Relaxed structures from a DFT study of the aqueous cleavage of the Si-N bond of Si(CH3)2(NH2)-NHSiH3 (a cluster model of SiCN) by HF; 3 further explicit waters

They can include metastable forms and fragments. Learned potentials proposed many of the starting structures.

The reactants' complex (2 C, 1 F, 19 H, 2 N, 3 O and 2 Si atoms, singlet), relaxed in B3LYP-D4 in a continuum of water:
29
pbc="F F F"
C 1.82 -1.767 1.113
Si 0.95 -0.148 0.904
C 1.574 1.242 1.952
N 1.312 0.39 -0.822
N -0.748 -0.334 0.988
Si -1.742 -1.747 0.92
F -0.399 2.332 -1.418
O -1.829 0.521 -2.592
O 0.079 -1.435 -2.692
O -1.836 2.495 0.739
H 1.45 -2.517 0.395
H 1.669 -2.158 2.132
H 2.903 -1.644 0.95
H 1.45 1.001 3.019
H 2.643 1.429 1.761
H 1.017 2.169 1.741
H 2.298 0.626 -0.983
H 0.722 1.236 -1.075
H -1.266 0.556 1.013
H -3.154 -1.308 0.82
H -1.412 -2.601 -0.251
H -1.589 -2.601 2.128
H 1.043 -0.345 -1.511
H -2.123 0.858 -3.451
H -1.308 1.267 -2.176
H -0.265 -2.198 -2.202
H -0.673 -0.788 -2.712
H -1.272 2.491 -0.085
H -1.313 2.977 1.396

The products' complex (2 C, 1 F, 19 H, 2 N, 3 O and 2 Si atoms, singlet), relaxed in B3LYP-D4 in a continuum of water:
29
pbc="F F F"
C -2.164 0.283 1.176
Si -0.771 -0.812 0.558
C -0.891 -2.683 0.644
N -1.827 -0.942 -1.274
N 2.611 0.975 0.868
Si 2.192 2.643 1.155
F 0.218 -0.64 1.967
O -0.253 2.075 -1.957
O 1.369 -1.519 -2.598
O 0.417 -0.121 -0.433
H -2.149 1.245 0.637
H -2.077 0.496 2.251
H -3.148 -0.177 0.991
H -0.538 -3.077 1.609
H -1.927 -3.025 0.488
H -0.276 -3.135 -0.153
H -1.971 -0.021 -1.697
H -1.323 -1.503 -1.967
H 3.481 0.816 0.355
H 3.042 3.326 2.167
H 0.787 2.687 1.625
H 2.325 3.36 -0.135
H 1.398 -2.443 -2.31
H -0.624 2.709 -1.326
H 2.603 0.365 1.689
H 1.032 -1.027 -1.811
H -2.75 -1.367 -1.161
H -0.014 1.293 -1.405
H 1.227 0.218 0.046

An intermediate (2 C, 1 F, 19 H, 2 N, 3 O and 2 Si atoms, singlet), relaxed in B3LYP-D4 in a continuum of water:
29
pbc="F F F"
C 0.306 -1.409 -1.928
Si 0.496 -0.368 -0.381
C 1.814 -0.839 0.866
N -0.879 -1.39 0.625
N 1.866 0.86 -1.442
Si 2.219 2.43 -0.662
F -2.547 1.316 1.084
O -1.541 0.138 3.157
O -3.672 -0.59 -0.267
O -0.348 1.053 -0.226
H -0.232 -2.351 -1.749
H -0.251 -0.841 -2.692
H 1.291 -1.655 -2.356
H 1.794 -1.931 1.024
H 2.837 -0.562 0.573
H 1.598 -0.367 1.838
H -0.636 -2.383 0.682
H -1 -1.052 1.593
H 2.718 0.315 -1.613
H 2.216 2.254 0.804
H 3.568 2.875 -1.092
H 1.212 3.412 -1.104
H -3.31 0.195 0.232
H 1.456 1.015 -2.369
H -1.198 1.121 0.296
H -2.253 -0.247 3.688
H -1.812 -1.333 0.188
H -2 0.634 2.422
H -3.715 -0.303 -1.191

An intermediate (2 C, 1 F, 19 H, 2 N, 3 O and 2 Si atoms, singlet), relaxed in B3LYP-D4 in a continuum of water:
29
pbc="F F F"
C 0.625 1.867 -0.307
Si -0.76 0.834 0.427
C -2.017 1.662 1.546
N -1.977 1.334 -1.2
N -0.98 -0.85 -0.063
Si -0.633 -2.212 0.963
F 0.272 0.258 1.75
O 0.939 -1.178 -2.197
O 2.999 -0.146 1.567
O 3.373 -1.343 -0.939
H 1.374 1.21 -0.778
H 1.141 2.418 0.495
H 0.293 2.594 -1.063
H -1.687 1.683 2.595
H -2.981 1.128 1.502
H -2.204 2.699 1.223
H -1.579 1.03 -2.094
H -2.096 2.349 -1.266
H -1.742 -1.04 -0.713
H -1.228 -3.4 0.293
H -1.228 -2.124 2.322
H 0.822 -2.455 1.105
H 2.034 -0.005 1.633
H 3.577 -2.283 -0.822
H 0.277 -1.065 -1.47
H 3.125 -0.573 0.69
H -2.919 0.934 -1.144
H 0.678 -1.996 -2.646
H 2.502 -1.329 -1.409

An intermediate (2 C, 1 F, 19 H, 2 N, 3 O and 2 Si atoms, singlet), relaxed in B3LYP-D4 in a continuum of water:
29
pbc="F F F"
C -1.607 0.451 -2.161
Si -0.743 -0.37 -0.727
C -1.435 -0.314 1.003
N -1.729 -2.108 -1.1
N 0.543 1.09 -0.41
Si 1.88 1.313 -1.577
F 0.6 -1.306 -1.05
O 1.723 0.707 1.963
O 2.273 -1.779 1.343
O 0.136 1.159 3.988
H -2.683 0.211 -2.151
H -1.195 0.074 -3.112
H -1.496 1.546 -2.155
H -2.467 -0.693 1.041
H -1.42 0.707 1.412
H -0.819 -0.945 1.664
H -1.541 -2.467 -2.041
H -1.457 -2.85 -0.447
H 0.004 1.959 -0.32
H 1.401 1.008 -2.942
H 2.977 0.405 -1.189
H 2.332 2.721 -1.506
H 2.519 1.256 2.006
H 0.759 0.991 3.201
H -0.748 0.968 3.642
H 1.843 -1.865 0.478
H -2.746 -2.006 -1.021
H 1.005 0.949 0.568
H 2.092 -0.815 1.602

An intermediate (2 C, 1 F, 19 H, 2 N, 3 O and 2 Si atoms, singlet), relaxed in B3LYP-D4 in a continuum of water:
29
pbc="F F F"
C 1.479 -0.374 0.196
Si -0.007 0.673 -0.254
C 0.264 2.51 -0.484
N -1.621 -0.001 -0.113
N -0.239 1.137 1.94
Si -0.67 -0.141 3.1
F 0.038 0.236 -1.957
O 2.164 0.768 -3.632
O -1.446 -2.788 0.164
O -0.241 -2.562 -2.389
H 1.173 -1.416 0.38
H 2.189 -0.383 -0.646
H 2.013 -0.015 1.087
H 0.516 2.749 -1.528
H -0.641 3.077 -0.212
H 1.085 2.869 0.158
H -2.122 -0.064 -0.999
H -2.257 0.383 0.583
H 0.668 1.555 2.172
H -2.111 -0.421 2.926
H 0.141 -1.338 2.802
H -0.41 0.305 4.49
H -0.105 -1.597 -2.363
H 2.553 -0.092 -3.853
H 1.42 0.554 -3.034
H -0.769 -2.99 0.827
H -1.513 -1.791 0.166
H -0.645 -2.756 -1.514
H -0.908 1.913 1.987
